Relaxed structures from a DFT study of Rh on Mo's site in free-standing monolayer 2H-MoTe2

They can include metastable forms and reference structures, such as a clean host or a free molecule. Learned potentials proposed many of the starting structures, and made any amorphous part.

A slab (Mo35RhTe72, net moment 1 μB), relaxed in HSE06:
108
Lattice="21.0747 0 0 -10.5374 18.2512 0 0 0 20" pbc="T T F"
Te 5.218 17.215 8.15
Te 3.501 2.005 8.241
Te 7.021 2.027 8.207
Te 10.528 2.03 8.208
Te 14.034 2.018 8.225
Te 17.529 2.05 8.215
Te -1.752 5.115 8.157
Te 1.743 5.108 8.153
Te 5.251 5.07 8.222
Te 8.772 5.069 8.221
Te 12.291 5.069 8.214
Te 15.809 5.088 8.223
Te -3.517 8.124 8.207
Te -0.002 8.118 8.231
Te 3.515 8.12 8.219
Te 7.024 8.111 8.206
Te 10.533 8.11 8.214
Te 14.044 8.116 8.213
Te -5.261 11.146 8.211
Te 12.293 11.148 8.207
Te -1.751 11.157 8.212
Te 1.756 11.157 8.203
Te 5.268 11.155 8.211
Te 8.777 11.158 8.229
Te -6.996 14.171 8.224
Te -3.492 14.181 8.205
Te 0.002 14.19 8.208
Te 3.512 14.196 8.234
Te 7.011 14.2 8.188
Te 10.537 14.191 8.206
Te -8.677 17.175 8.176
Te -5.217 17.208 8.193
Te -1.749 17.233 8.219
Te 1.739 17.235 8.207
Te 8.803 17.298 8.349
Te -0.023 1.918 8.389
Mo 7.025 -0.001 10.001
Mo 10.536 0.007 10.001
Mo 17.375 0.005 10
Mo 5.277 3.036 10
Mo 8.772 3.031 10.001
Mo 12.272 3.04 10.001
Mo 15.78 3.059 10
Mo 1.785 3.181 10
Mo 19.233 3.186 9.999
Mo -3.483 6.11 10
Mo 0.003 6.064 10
Mo 3.477 6.086 10
Mo 7.012 6.093 10.001
Mo 10.536 6.084 10.001
Mo 14.043 6.096 10.001
Mo -5.271 9.127 10.001
Mo -1.772 9.138 10.001
Mo 1.763 9.146 10.001
Mo 5.282 9.129 10.001
Mo 8.774 9.117 10.001
Mo 12.287 9.131 10.001
Mo 14.054 12.144 10.001
Mo -3.507 12.167 10.001
Mo 0.008 12.168 10.001
Mo 3.507 12.151 10.001
Mo 7.007 12.191 10.001
Mo 10.554 12.173 10.001
Mo 8.756 15.149 10
Mo -8.767 15.193 10
Mo -5.229 15.201 10.001
Mo -1.75 15.195 10.001
Mo 1.737 15.217 10.001
Mo 5.29 15.23 10
Rh -10.312 18.021 10
Mo -6.967 18.169 10
Mo 3.501 18.212 10
Te -0.023 1.919 11.61
Te 8.802 17.299 11.65
Te 3.501 2.005 11.759
Te 7.02 2.027 11.794
Te 10.528 2.03 11.794
Te 14.034 2.018 11.775
Te 17.53 2.05 11.784
Te -1.752 5.114 11.843
Te 1.742 5.108 11.847
Te 5.251 5.07 11.779
Te 8.772 5.069 11.781
Te 12.292 5.069 11.788
Te 15.81 5.088 11.777
Te -3.516 8.124 11.794
Te -0.002 8.118 11.77
Te 3.515 8.12 11.782
Te 7.023 8.111 11.796
Te 10.533 8.11 11.788
Te 14.044 8.115 11.789
Te -5.262 11.146 11.791
Te 12.293 11.148 11.795
Te -1.751 11.156 11.79
Te 1.756 11.157 11.799
Te 5.268 11.155 11.79
Te 8.777 11.158 11.773
Te -6.997 14.171 11.777
Te -3.492 14.181 11.797
Te 0.003 14.191 11.794
Te 3.512 14.196 11.768
Te 7.012 14.201 11.813
Te 10.537 14.191 11.795
Te -8.677 17.175 11.824
Te -5.217 17.208 11.808
Te -1.749 17.233 11.783
Te 1.74 17.235 11.794
Te 5.219 17.215 11.85

A slab (Mo35RhTe72, charge -1, net moment 2 μB), relaxed in HSE06:
108
Lattice="21.0747 0 0 -10.5374 18.2512 0 0 0 20" pbc="T T F"
Te -1.738 5.135 8.123
Te -5.179 17.2 8.14
Te 5.152 17.179 8.119
Te 3.532 2.033 8.236
Te 7.04 2.019 8.222
Te 10.541 2.03 8.205
Te 14.048 2.013 8.215
Te 1.748 5.123 8.153
Te 5.262 5.083 8.224
Te 8.781 5.073 8.218
Te 12.304 5.069 8.225
Te 15.825 5.069 8.22
Te -3.518 8.119 8.221
Te 0.003 8.125 8.228
Te 3.518 8.126 8.211
Te 7.031 8.121 8.211
Te 10.54 8.118 8.213
Te 14.048 8.116 8.206
Te -5.265 11.152 8.207
Te -1.756 11.153 8.203
Te 1.746 11.154 8.206
Te 5.26 11.151 8.207
Te 8.778 11.169 8.219
Te 12.295 11.168 8.225
Te -7 14.197 8.206
Te -3.499 14.182 8.223
Te -0.007 14.182 8.202
Te 3.481 14.172 8.215
Te 6.983 14.191 8.215
Te 10.535 14.22 8.211
Te -1.736 17.228 8.207
Te 1.729 17.226 8.218
Te 17.588 2 8.281
Te 8.686 17.249 8.278
Te -8.698 17.265 8.283
Te 0.009 1.892 8.42
Mo 10.529 0.007 10
Mo 8.799 3.038 10
Mo 12.292 3.025 10
Mo 15.776 3.048 10
Mo 5.301 3.055 9.999
Mo 1.821 3.207 10
Mo -1.767 3.265 10
Mo -3.469 6.085 10
Mo -0.006 6.079 10
Mo 3.481 6.108 10
Mo 7.026 6.101 10
Mo 10.539 6.091 10
Mo 14.068 6.1 10
Mo -1.762 9.146 9.999
Mo 1.768 9.144 9.999
Mo 5.275 9.134 10
Mo 8.785 9.136 10
Mo 12.297 9.127 10
Mo 15.791 9.134 10
Mo -3.506 12.148 9.999
Mo 3.499 12.149 10
Mo -7.002 12.176 10
Mo -0.008 12.165 9.999
Mo 7 12.165 10
Mo 10.532 12.192 10
Mo -8.745 15.182 10
Mo -5.249 15.223 9.999
Mo -1.737 15.202 9.999
Mo 1.728 15.189 10
Mo 5.211 15.217 10
Mo 8.74 15.177 10
Rh 10.523 17.947 10
Mo 6.765 18.124 10
Mo -6.794 18.206 10
Mo -3.488 18.215 9.999
Mo 3.496 18.217 10
Te 0.009 1.892 11.579
Te 17.588 2 11.719
Te 8.686 17.249 11.722
Te -8.698 17.265 11.716
Te 3.532 2.033 11.763
Te 7.04 2.018 11.777
Te 10.541 2.03 11.795
Te 14.048 2.013 11.785
Te 1.748 5.123 11.846
Te 5.262 5.083 11.775
Te 8.781 5.073 11.781
Te 12.305 5.069 11.774
Te 15.826 5.069 11.779
Te -3.517 8.12 11.778
Te 0.003 8.125 11.771
Te 3.518 8.126 11.788
Te 7.031 8.121 11.788
Te 10.54 8.118 11.786
Te 14.049 8.116 11.793
Te -5.265 11.152 11.792
Te -1.756 11.153 11.796
Te 1.746 11.154 11.793
Te 5.259 11.151 11.792
Te 8.778 11.169 11.781
Te 12.295 11.168 11.775
Te -7 14.197 11.793
Te -3.499 14.182 11.775
Te -0.007 14.181 11.797
Te 3.48 14.172 11.785
Te 6.983 14.191 11.785
Te 10.535 14.22 11.788
Te -1.736 17.227 11.792
Te 1.729 17.226 11.782
Te -1.737 5.135 11.876
Te -5.179 17.2 11.859
Te 5.152 17.179 11.881

A slab (Mo35RhTe72, charge -1), relaxed in HSE06:
108
Lattice="21.0747 0 0 -10.5374 18.2512 0 0 0 20" pbc="T T F"
Te 7.049 2.024 8.23
Te 10.539 2.032 8.211
Te 14.029 2.025 8.229
Te 3.581 2.051 8.182
Te 17.498 2.05 8.182
Te -1.754 5.038 8.186
Te 1.758 5.039 8.187
Te 5.274 5.096 8.226
Te 8.786 5.084 8.213
Te 12.292 5.084 8.213
Te 15.804 5.096 8.226
Te -3.508 8.109 8.209
Te 0.002 8.07 8.243
Te 3.511 8.109 8.209
Te 7.031 8.131 8.212
Te 10.539 8.134 8.218
Te 14.048 8.13 8.211
Te -1.748 11.139 8.208
Te 1.752 11.139 8.209
Te -5.256 11.15 8.213
Te 5.26 11.15 8.214
Te 8.781 11.184 8.221
Te 12.297 11.184 8.221
Te -6.989 14.193 8.192
Te -3.496 14.187 8.227
Te 0.002 14.176 8.208
Te 3.5 14.187 8.227
Te 6.993 14.193 8.193
Te 10.539 14.249 8.228
Te -5.189 17.221 8.171
Te -1.728 17.225 8.203
Te 1.732 17.225 8.204
Te 5.193 17.222 8.172
Te -8.658 17.271 8.285
Te 8.664 17.271 8.284
Te 0.002 1.796 8.442
Mo 3.739 0.082 10
Mo 17.343 0.082 10
Mo 1.895 3.065 10
Mo 5.288 3.061 10
Mo 8.801 3.055 10
Mo 12.278 3.055 10
Mo 15.789 3.061 10
Mo 19.184 3.066 10
Mo 0.001 6.002 10.001
Mo -3.48 6.096 10
Mo 3.484 6.097 10
Mo 7.039 6.11 10
Mo 10.539 6.101 10
Mo 14.039 6.111 10
Mo -5.263 9.125 10.001
Mo -1.766 9.122 10.001
Mo 1.769 9.122 10.001
Mo 5.266 9.125 10.001
Mo 8.78 9.152 10
Mo 12.298 9.151 10
Mo -6.999 12.183 10
Mo -3.496 12.15 10.001
Mo 0.002 12.152 10.001
Mo 3.5 12.151 10.001
Mo 7.003 12.183 10
Mo 10.539 12.207 10
Mo -8.7 15.191 10
Mo -5.26 15.22 10
Mo -1.73 15.206 10
Mo 1.735 15.205 10.001
Mo 5.262 15.219 10
Mo 8.705 15.192 10
Rh 10.54 17.841 10
Mo -3.47 18.21 10
Mo 0.002 18.248 10
Mo 3.473 18.212 10
Te 0.002 1.796 11.559
Te -8.658 17.271 11.715
Te 8.664 17.271 11.716
Te 7.049 2.024 11.77
Te 10.539 2.033 11.789
Te 14.028 2.025 11.77
Te 17.497 2.05 11.818
Te 3.581 2.05 11.818
Te -1.754 5.038 11.815
Te 1.758 5.038 11.814
Te 5.274 5.096 11.775
Te 8.786 5.084 11.787
Te 12.292 5.084 11.786
Te 15.804 5.095 11.774
Te -3.508 8.109 11.792
Te 0.002 8.07 11.759
Te 3.511 8.109 11.792
Te 7.031 8.13 11.789
Te 10.539 8.134 11.782
Te 14.047 8.13 11.789
Te -1.748 11.139 11.793
Te 1.752 11.139 11.793
Te -5.257 11.15 11.788
Te 5.26 11.15 11.788
Te 8.782 11.184 11.78
Te 12.297 11.184 11.78
Te -6.989 14.193 11.808
Te -3.496 14.188 11.774
Te 0.002 14.176 11.793
Te 3.5 14.188 11.775
Te 6.993 14.193 11.808
Te 10.539 14.249 11.772
Te -5.189 17.221 11.829
Te -1.728 17.225 11.797
Te 1.732 17.226 11.797
Te 5.193 17.222 11.828

A slab (Mo35RhTe72, charge -2, net moment 1 μB), relaxed in HSE06:
108
Lattice="21.0747 0 0 -10.5374 18.2512 0 0 0 20" pbc="T T F"
Te 1.745 5.145 8.137
Te -5.166 17.19 8.142
Te 5.185 17.185 8.141
Te 7.03 2.018 8.216
Te 10.538 2.027 8.209
Te 14.046 2.008 8.226
Te 17.564 2.011 8.241
Te -1.743 5.126 8.151
Te 5.25 5.075 8.229
Te 8.776 5.07 8.224
Te 12.301 5.069 8.219
Te 15.823 5.072 8.226
Te -3.518 8.124 8.211
Te -0.005 8.128 8.23
Te 3.511 8.129 8.214
Te 7.023 8.117 8.209
Te 10.536 8.12 8.218
Te 14.048 8.116 8.213
Te 5.247 11.144 8.207
Te -5.262 11.15 8.21
Te -1.754 11.154 8.206
Te 1.742 11.152 8.201
Te 8.768 11.172 8.23
Te 12.295 11.168 8.217
Te -6.982 14.191 8.211
Te -3.485 14.174 8.213
Te -0.003 14.18 8.202
Te 3.481 14.176 8.224
Te 6.957 14.172 8.17
Te 10.538 14.222 8.224
Te -8.671 17.235 8.247
Te -1.732 17.226 8.217
Te 1.734 17.223 8.205
Te 3.5 2.015 8.262
Te 8.745 17.245 8.332
Te 0.01 1.939 8.404
Mo 10.546 0.001 10
Mo 5.297 3.044 10.001
Mo 8.787 3.03 10
Mo 12.285 3.035 10
Mo 15.79 3.043 9.999
Mo -1.817 3.214 9.999
Mo 1.794 3.258 10
Mo -3.477 6.109 10
Mo 0.006 6.086 10
Mo 3.471 6.112 10
Mo 7.016 6.101 10
Mo 10.541 6.088 10
Mo 14.056 6.095 10
Mo -5.273 9.13 10
Mo -1.772 9.145 10
Mo 1.759 9.15 10
Mo 5.27 9.129 10
Mo 8.772 9.128 10
Mo 12.296 9.135 10
Mo 3.487 12.141 9.999
Mo -7.003 12.166 10
Mo -3.501 12.153 10
Mo -0.002 12.163 10
Mo 6.972 12.173 9.999
Mo 10.542 12.18 9.999
Mo 8.669 15.089 9.998
Mo -8.72 15.181 9.999
Mo -5.214 15.211 10
Mo -1.736 15.19 10
Mo 1.723 15.201 9.999
Mo 5.232 15.205 9.998
Rh 10.635 18.03 9.999
Mo -6.8 18.16 10
Mo -3.487 18.225 10
Mo 3.487 18.198 9.999
Mo 6.798 18.184 9.998
Te 0.01 1.939 11.594
Te 3.499 2.015 11.739
Te 8.744 17.244 11.665
Te 7.03 2.018 11.785
Te 10.539 2.027 11.79
Te 14.047 2.008 11.772
Te 17.564 2.011 11.757
Te -1.743 5.125 11.848
Te 5.25 5.075 11.772
Te 8.776 5.07 11.776
Te 12.301 5.068 11.78
Te 15.823 5.072 11.773
Te -3.518 8.124 11.789
Te -0.005 8.128 11.77
Te 3.511 8.129 11.786
Te 7.023 8.117 11.791
Te 10.536 8.12 11.781
Te 14.047 8.116 11.787
Te 5.248 11.145 11.792
Te -5.262 11.15 11.79
Te -1.754 11.154 11.794
Te 1.743 11.153 11.799
Te 8.768 11.173 11.769
Te 12.294 11.168 11.782
Te -6.982 14.191 11.788
Te -3.485 14.174 11.787
Te -0.003 14.18 11.797
Te 3.482 14.176 11.774
Te 6.958 14.172 11.827
Te 10.538 14.222 11.774
Te -8.672 17.235 11.752
Te -1.731 17.226 11.783
Te 1.735 17.223 11.793
Te 1.745 5.145 11.863
Te -5.166 17.189 11.858
Te 5.185 17.185 11.856

A slab (Mo35RhTe72, charge +2, net moment 1 μB), relaxed in rev-vdW-DF2:
108
Lattice="21.2289 0 0 -10.6145 18.3848 0 0 0 20" pbc="T T F"
Te 3.597 2.076 8.144
Te 1.781 5.122 8.144
Te -5.288 17.366 8.144
Te 7.1 2.048 8.194
Te 10.623 2.049 8.181
Te 14.145 2.045 8.181
Te 17.68 2.035 8.175
Te -1.757 5.087 8.172
Te 5.324 5.124 8.194
Te 8.857 5.113 8.184
Te 12.387 5.111 8.187
Te 15.923 5.101 8.196
Te -3.544 8.159 8.19
Te -0.003 8.153 8.205
Te 3.544 8.168 8.188
Te 7.086 8.175 8.181
Te 10.619 8.173 8.187
Te 14.15 8.17 8.18
Te -5.321 11.236 8.19
Te -1.779 11.229 8.185
Te 1.76 11.228 8.187
Te 5.301 11.226 8.189
Te 8.844 11.228 8.181
Te 12.379 11.24 8.196
Te -7.087 14.32 8.172
Te -3.555 14.306 8.206
Te -0.011 14.295 8.187
Te 3.521 14.289 8.186
Te 7.049 14.276 8.185
Te 10.602 14.294 8.174
Te 8.777 17.324 8.177
Te -1.768 17.37 8.188
Te 1.758 17.363 8.189
Te 5.273 17.352 8.184
Te 0.058 1.988 8.307
Te -8.863 17.44 8.307
Mo 10.612 0.013 10
Mo 14.144 0.009 10
Mo 3.675 0.089 10
Mo 15.92 3.043 10
Mo 1.914 3.137 10
Mo 5.323 3.074 10
Mo 8.865 3.072 10
Mo 12.389 3.066 10
Mo 19.424 3.061 10
Mo -3.517 6.106 10
Mo 0.015 6.073 10
Mo 3.523 6.12 10
Mo 7.092 6.141 10
Mo 10.62 6.132 10
Mo 14.153 6.134 10
Mo -1.783 9.186 10
Mo 1.777 9.186 10
Mo 5.317 9.184 10
Mo 8.849 9.197 10
Mo 12.388 9.191 10
Mo 15.908 9.185 10
Mo -3.55 12.247 10
Mo 3.531 12.25 10
Mo 7.08 12.244 10
Mo -7.085 12.287 10
Mo -0.011 12.25 10
Mo 10.595 12.267 10
Mo -1.77 15.331 10
Mo 1.76 15.317 10
Mo 5.293 15.312 10
Mo 8.825 15.314 10
Mo 12.363 15.291 10
Mo -5.347 15.361 10
Rh 10.411 18.266 10
Mo -3.552 18.376 10
Mo 7.061 18.37 10
Te 0.058 1.987 11.693
Te -8.863 17.441 11.693
Te 7.1 2.048 11.806
Te 10.623 2.049 11.819
Te 14.145 2.045 11.819
Te 17.68 2.035 11.825
Te -1.757 5.087 11.828
Te 5.324 5.124 11.806
Te 8.857 5.113 11.816
Te 12.387 5.111 11.813
Te 15.923 5.101 11.804
Te -3.544 8.159 11.81
Te -0.003 8.153 11.795
Te 3.544 8.168 11.812
Te 7.086 8.175 11.819
Te 10.619 8.173 11.813
Te 14.15 8.17 11.82
Te -5.321 11.236 11.81
Te -1.779 11.229 11.815
Te 1.76 11.228 11.813
Te 5.301 11.226 11.811
Te 8.844 11.228 11.819
Te 12.379 11.24 11.804
Te -7.087 14.32 11.829
Te -3.555 14.306 11.794
Te -0.011 14.295 11.813
Te 3.521 14.289 11.814
Te 7.049 14.276 11.815
Te 10.602 14.294 11.826
Te 8.777 17.324 11.822
Te -1.768 17.37 11.812
Te 1.758 17.363 11.811
Te 5.274 17.352 11.816
Te 3.596 2.076 11.856
Te 1.781 5.122 11.856
Te -5.288 17.366 11.856

A slab (Mo35RhTe72, charge +1), relaxed in r2SCAN+rVV10:
108
Lattice="21.2375 0 0 -10.6187 18.3922 0 0 0 20" pbc="T T F"
Te 7.094 2.047 8.209
Te 14.143 2.047 8.208
Te 3.577 2.05 8.182
Te 10.619 2.05 8.199
Te 17.66 2.051 8.182
Te -1.767 5.108 8.169
Te 1.767 5.108 8.169
Te 5.313 5.12 8.21
Te 8.852 5.117 8.203
Te 12.386 5.117 8.203
Te 15.925 5.12 8.211
Te -3.543 8.17 8.204
Te 0 8.155 8.223
Te 3.543 8.17 8.203
Te 7.084 8.18 8.199
Te 10.619 8.182 8.204
Te 14.154 8.18 8.2
Te -5.308 11.235 8.204
Te -1.768 11.231 8.201
Te 1.768 11.231 8.2
Te 5.308 11.235 8.203
Te 8.85 11.247 8.206
Te 12.389 11.247 8.207
Te -7.061 14.302 8.194
Te -3.531 14.298 8.211
Te 0 14.296 8.201
Te 3.531 14.298 8.21
Te 7.061 14.302 8.193
Te 10.619 14.317 8.199
Te -5.259 17.355 8.173
Te -1.757 17.369 8.202
Te 1.757 17.369 8.201
Te 5.26 17.355 8.172
Te -8.792 17.386 8.259
Te 8.793 17.386 8.259
Te 0 1.93 8.36
Mo 3.669 0.031 10
Mo 10.619 0.008 9.999
Mo 17.569 0.031 9.999
Mo 1.865 3.122 10
Mo 5.319 3.07 10
Mo 8.859 3.073 10
Mo 12.379 3.072 10
Mo 15.918 3.069 10
Mo 19.373 3.121 10
Mo -3.518 6.125 10
Mo 0 6.076 10
Mo 3.519 6.125 10
Mo 7.085 6.143 10
Mo 10.619 6.139 10
Mo 14.153 6.142 10
Mo -1.78 9.192 10
Mo 1.78 9.192 10
Mo 5.315 9.192 9.999
Mo 8.848 9.203 10
Mo 12.389 9.203 10
Mo 15.923 9.192 10
Mo -7.074 12.269 10
Mo -3.536 12.25 10
Mo 0 12.253 10
Mo 3.536 12.25 9.999
Mo 7.074 12.269 9.999
Mo 10.619 12.278 9.999
Mo -8.825 15.307 10
Mo -5.306 15.338 10
Mo -1.759 15.327 10
Mo 1.76 15.327 9.999
Mo 5.307 15.338 9.999
Mo 8.825 15.307 9.999
Rh 10.619 18.173 10
Mo -3.528 18.382 10
Mo 3.528 18.382 9.999
Te 0 1.93 11.641
Te -8.792 17.386 11.741
Te 8.792 17.386 11.739
Te 7.095 2.047 11.79
Te 10.619 2.05 11.8
Te 14.143 2.046 11.79
Te 17.66 2.05 11.817
Te 3.578 2.05 11.818
Te -1.767 5.108 11.831
Te 1.767 5.109 11.831
Te 5.313 5.12 11.789
Te 8.852 5.117 11.796
Te 12.386 5.117 11.796
Te 15.925 5.119 11.789
Te -3.543 8.17 11.796
Te 0 8.155 11.777
Te 3.543 8.171 11.796
Te 7.084 8.18 11.8
Te 10.619 8.182 11.795
Te 14.154 8.18 11.8
Te -5.308 11.235 11.796
Te -1.767 11.231 11.799
Te 1.768 11.231 11.799
Te 5.308 11.236 11.795
Te 8.849 11.247 11.792
Te 12.388 11.247 11.793
Te -7.061 14.302 11.806
Te -3.531 14.298 11.789
Te 0 14.296 11.798
Te 3.531 14.298 11.788
Te 7.061 14.302 11.805
Te 10.618 14.317 11.799
Te -5.259 17.355 11.827
Te -1.756 17.369 11.798
Te 1.757 17.369 11.797
Te 5.26 17.355 11.826

A slab (Mo35RhTe72, charge +1), relaxed in rev-vdW-DF2:
108
Lattice="21.2289 0 0 -10.6145 18.3848 0 0 0 20" pbc="T T F"
Te 7.091 2.042 8.193
Te 10.614 2.047 8.184
Te 14.137 2.043 8.192
Te 3.574 2.052 8.162
Te 17.655 2.052 8.161
Te -1.765 5.102 8.154
Te 1.765 5.102 8.154
Te 5.31 5.113 8.199
Te 8.847 5.112 8.187
Te 12.382 5.112 8.187
Te 15.919 5.113 8.2
Te -3.542 8.164 8.189
Te 0 8.152 8.21
Te 3.542 8.164 8.188
Te 7.081 8.174 8.183
Te 10.615 8.176 8.189
Te 14.148 8.174 8.183
Te -5.308 11.231 8.19
Te -1.768 11.227 8.185
Te 1.768 11.227 8.185
Te 5.307 11.231 8.189
Te 8.845 11.24 8.192
Te 12.384 11.24 8.192
Te -7.063 14.299 8.177
Te -3.533 14.294 8.198
Te 0 14.29 8.186
Te 3.533 14.294 8.197
Te 7.062 14.299 8.176
Te 10.615 14.304 8.178
Te -5.266 17.351 8.159
Te -1.758 17.361 8.186
Te 1.758 17.361 8.186
Te 5.266 17.352 8.158
Te 0 1.963 8.321
Te -8.806 17.387 8.251
Te 8.807 17.387 8.251
Mo 3.656 0.039 10
Mo 10.614 0.006 9.999
Mo 17.573 0.039 9.999
Mo 1.873 3.114 10
Mo 5.316 3.059 10
Mo 8.853 3.069 10
Mo 12.375 3.069 10
Mo 15.912 3.058 10
Mo 19.355 3.113 10
Mo -3.51 6.119 10
Mo 0 6.07 10
Mo 3.511 6.119 10
Mo 7.083 6.139 10
Mo 10.614 6.132 10
Mo 14.146 6.139 10
Mo -1.782 9.189 10
Mo 1.782 9.189 10
Mo 5.314 9.186 9.999
Mo 8.844 9.197 10
Mo 12.385 9.197 10
Mo 15.915 9.186 10
Mo -3.536 12.245 10
Mo 0 12.247 10
Mo 3.536 12.245 9.999
Mo -7.073 12.267 10
Mo 7.073 12.267 9.999
Mo 10.615 12.271 9.999
Mo -5.312 15.334 10
Mo -1.759 15.321 10
Mo 1.759 15.321 9.999
Mo 5.312 15.334 9.999
Mo 8.832 15.291 9.999
Mo 12.396 15.292 10
Rh 10.615 18.226 10
Mo -3.53 18.372 10
Mo 3.53 18.372 9.999
Te 0 1.963 11.68
Te -8.806 17.387 11.749
Te 8.806 17.387 11.748
Te 7.092 2.043 11.806
Te 10.614 2.047 11.814
Te 14.137 2.042 11.806
Te 3.575 2.052 11.839
Te 17.654 2.051 11.838
Te -1.765 5.102 11.846
Te 1.765 5.103 11.846
Te 5.31 5.113 11.8
Te 8.847 5.112 11.812
Te 12.381 5.112 11.812
Te 15.919 5.113 11.8
Te -3.542 8.164 11.811
Te 0 8.152 11.789
Te 3.542 8.165 11.811
Te 7.081 8.175 11.816
Te 10.614 8.176 11.81
Te 14.148 8.174 11.817
Te -5.308 11.231 11.81
Te -1.768 11.227 11.814
Te 1.768 11.227 11.814
Te 5.308 11.231 11.809
Te 8.845 11.24 11.807
Te 12.384 11.24 11.808
Te -7.063 14.299 11.823
Te -3.533 14.294 11.802
Te 0 14.29 11.813
Te 3.533 14.294 11.801
Te 7.062 14.299 11.822
Te 10.614 14.304 11.82
Te -5.266 17.351 11.841
Te -1.758 17.361 11.813
Te 1.758 17.361 11.812
Te 5.266 17.352 11.839

A slab (Mo35RhTe72, net moment 1 μB), relaxed in rev-vdW-DF2:
108
Lattice="21.2289 0 0 -10.6145 18.3848 0 0 0 20" pbc="T T F"
Te 17.625 2.079 8.141
Te 1.754 5.107 8.149
Te -8.731 17.297 8.135
Te 3.534 2.028 8.193
Te 7.076 2.041 8.181
Te 10.605 2.043 8.19
Te 14.13 2.038 8.207
Te -1.778 5.111 8.157
Te 5.294 5.101 8.206
Te 8.838 5.108 8.194
Te 12.375 5.111 8.185
Te 15.913 5.128 8.206
Te -3.54 8.175 8.18
Te -0.003 8.154 8.214
Te 3.538 8.167 8.194
Te 7.074 8.172 8.182
Te 10.609 8.175 8.194
Te 14.147 8.178 8.191
Te -5.297 11.227 8.192
Te -1.759 11.23 8.189
Te 1.774 11.232 8.182
Te 5.31 11.236 8.193
Te 8.843 11.248 8.206
Te 12.384 11.235 8.181
Te -7.04 14.274 8.192
Te -3.513 14.283 8.18
Te 0.009 14.292 8.189
Te 3.55 14.308 8.214
Te 7.069 14.311 8.151
Te 10.623 14.308 8.191
Te -5.267 17.343 8.19
Te -1.758 17.357 8.193
Te 1.763 17.361 8.18
Te 5.298 17.368 8.157
Te -0.043 1.948 8.353
Te 8.901 17.447 8.352
Mo 7.091 0.006 10
Mo 17.552 0.113 10
Mo 5.31 3.04 10
Mo 1.812 3.131 10
Mo 8.832 3.059 10
Mo 12.359 3.075 10
Mo 15.907 3.072 10
Mo 19.292 3.125 10
Mo -0.001 6.074 10
Mo 3.498 6.119 10
Mo 7.07 6.138 10
Mo 10.611 6.129 10
Mo 14.13 6.142 10
Mo -3.513 6.152 10
Mo -5.302 9.188 10
Mo -1.787 9.193 10
Mo 1.778 9.199 10
Mo 5.315 9.188 10
Mo 8.834 9.191 10
Mo 12.379 9.205 10
Mo 0.012 12.249 10
Mo 3.536 12.244 10
Mo 14.154 12.238 10
Mo -3.525 12.255 10
Mo 7.063 12.294 10
Mo 10.636 12.266 10
Mo -8.806 15.31 10
Mo -5.269 15.299 10
Mo -1.761 15.308 10
Mo 1.758 15.334 10
Mo 5.352 15.347 10.001
Mo 8.81 15.251 10
Rh -10.321 18.21 10
Mo 3.529 18.349 10
Mo -7.044 18.351 10
Mo 0.006 18.382 10
Te -0.043 1.948 11.647
Te 8.902 17.447 11.648
Te 3.534 2.028 11.807
Te 7.076 2.041 11.819
Te 10.605 2.043 11.81
Te 14.13 2.038 11.794
Te -1.778 5.11 11.843
Te 5.294 5.101 11.795
Te 8.838 5.108 11.806
Te 12.375 5.111 11.816
Te 15.914 5.128 11.794
Te -3.54 8.175 11.821
Te -0.003 8.154 11.786
Te 3.538 8.166 11.807
Te 7.074 8.172 11.818
Te 10.609 8.175 11.807
Te 14.147 8.178 11.81
Te -5.297 11.227 11.808
Te -1.759 11.23 11.812
Te 1.774 11.231 11.819
Te 5.31 11.236 11.808
Te 8.843 11.248 11.794
Te 12.384 11.235 11.819
Te -7.04 14.274 11.808
Te -3.513 14.283 11.821
Te 0.009 14.291 11.812
Te 3.55 14.308 11.786
Te 7.069 14.311 11.85
Te 10.623 14.308 11.809
Te -5.267 17.343 11.811
Te -1.758 17.357 11.808
Te 1.763 17.361 11.821
Te 5.298 17.368 11.844
Te 17.625 2.079 11.859
Te 1.754 5.106 11.851
Te -8.731 17.297 11.865
